Relaxed structures from a DFT study of the gas-phase ligand exchange NiCp2 + Al(CH3)3 → Ni(CH3)Cp + Al(CH3)2Cp

They can include metastable forms and fragments. Learned potentials proposed many of the starting structures.

A free molecule (6 C, 8 H and 1 Ni atoms, triplet), relaxed in ωB97X-D3(BJ):
15
pbc="F F F"
Ni -0.302 -0.544 -0.417
C -1.583 -1.879 0.185
H -2.515 -1.812 -0.406
H -1.175 -2.896 0.04
H -1.849 -1.769 1.248
C -0.237 1.597 0.012
H -1.133 2.214 0.076
C 0.381 0.907 1.091
H 0.031 0.888 2.123
C 1.498 0.194 0.575
H 2.165 -0.452 1.146
C 1.583 0.459 -0.824
H 2.333 0.061 -1.508
C 0.51 1.325 -1.172
H 0.293 1.707 -2.17

A free molecule (6 C, 8 H and 1 Ni atoms, singlet), relaxed in ωB97X-D3(BJ):
15
pbc="F F F"
Ni -0.184 -0.706 -0.337
C -1.941 -1.396 0.026
H -1.855 -2.388 0.509
H -2.542 -0.748 0.682
H -2.492 -1.527 -0.924
C -0.064 1.409 -0.01
H -0.944 2.051 -0.015
C 0.464 0.717 1.134
H 0.051 0.746 2.142
C 1.604 -0.014 0.716
H 2.224 -0.654 1.344
C 1.763 0.192 -0.687
H 2.542 -0.246 -1.311
C 0.756 1.102 -1.125
H 0.616 1.461 -2.144

The reactants' complex (1 Al, 13 C, 19 H and 1 Ni atoms, triplet), relaxed in ωB97X-D3(BJ):
34
pbc="F F F"
Ni 0.132 0.467 1.414
C -1.178 -1.247 0.867
H -1.851 -1.285 0.011
C 0.175 -1.698 0.906
H 0.733 -2.144 0.084
C 0.663 -1.502 2.229
H 1.667 -1.74 2.581
C -0.386 -0.937 3.007
H -0.324 -0.659 4.059
C -1.52 -0.772 2.164
H -2.483 -0.353 2.457
C 1.693 1.76 0.576
H 2.564 1.376 0.045
C 0.441 2.1 -0.013
H 0.193 2.043 -1.07
C -0.425 2.552 1.024
H -1.457 2.877 0.898
C 0.292 2.494 2.251
H -0.098 2.757 3.235
C 1.601 2.004 1.974
H 2.386 1.827 2.709
Al -0.211 -0.715 -2.261
C 1.679 -0.221 -2.398
H 2.102 -0.664 -3.318
H 1.869 0.864 -2.438
H 2.265 -0.635 -1.56
C -0.652 -2.621 -2.372
H -1.573 -2.901 -1.834
H 0.156 -3.287 -2.027
H -0.829 -2.867 -3.436
C -1.673 0.584 -2.42
H -2.083 0.855 -1.431
H -1.362 1.524 -2.906
H -2.508 0.165 -3.007

An intermediate (1 Al, 13 C, 19 H and 1 Ni atoms, triplet), relaxed in ωB97X-D3(BJ):
34
pbc="F F F"
Ni -0.138 -0.479 0.997
C -1.727 -2.01 0.973
H -2.117 -2.415 0.041
C -0.634 -2.521 1.719
H -0.031 -3.39 1.457
C -0.425 -1.666 2.84
H 0.354 -1.778 3.594
C -1.414 -0.643 2.802
H -1.518 0.175 3.514
C -2.209 -0.848 1.643
H -3.04 -0.222 1.316
C 1.84 2.066 -0.372
H 2.564 2.256 -1.166
C 0.418 2.158 -0.517
H -0.103 2.735 -1.288
C -0.16 1.817 0.76
H -1.205 1.963 1.035
C 0.903 1.483 1.632
H 0.812 1.275 2.7
C 2.128 1.625 0.916
H 3.121 1.404 1.311
Al 0.141 0.306 -1.609
C 1.105 0.486 -3.317
H 2.196 0.609 -3.207
H 0.941 -0.399 -3.957
H 0.735 1.355 -3.89
C 1.22 -1.134 -0.566
H 1.595 -1.455 0.426
H 2.136 -0.743 -1.035
H 0.929 -2.06 -1.089
C -1.803 0.051 -1.851
H -2.145 0.705 -2.674
H -2.035 -0.983 -2.162
H -2.432 0.278 -0.977
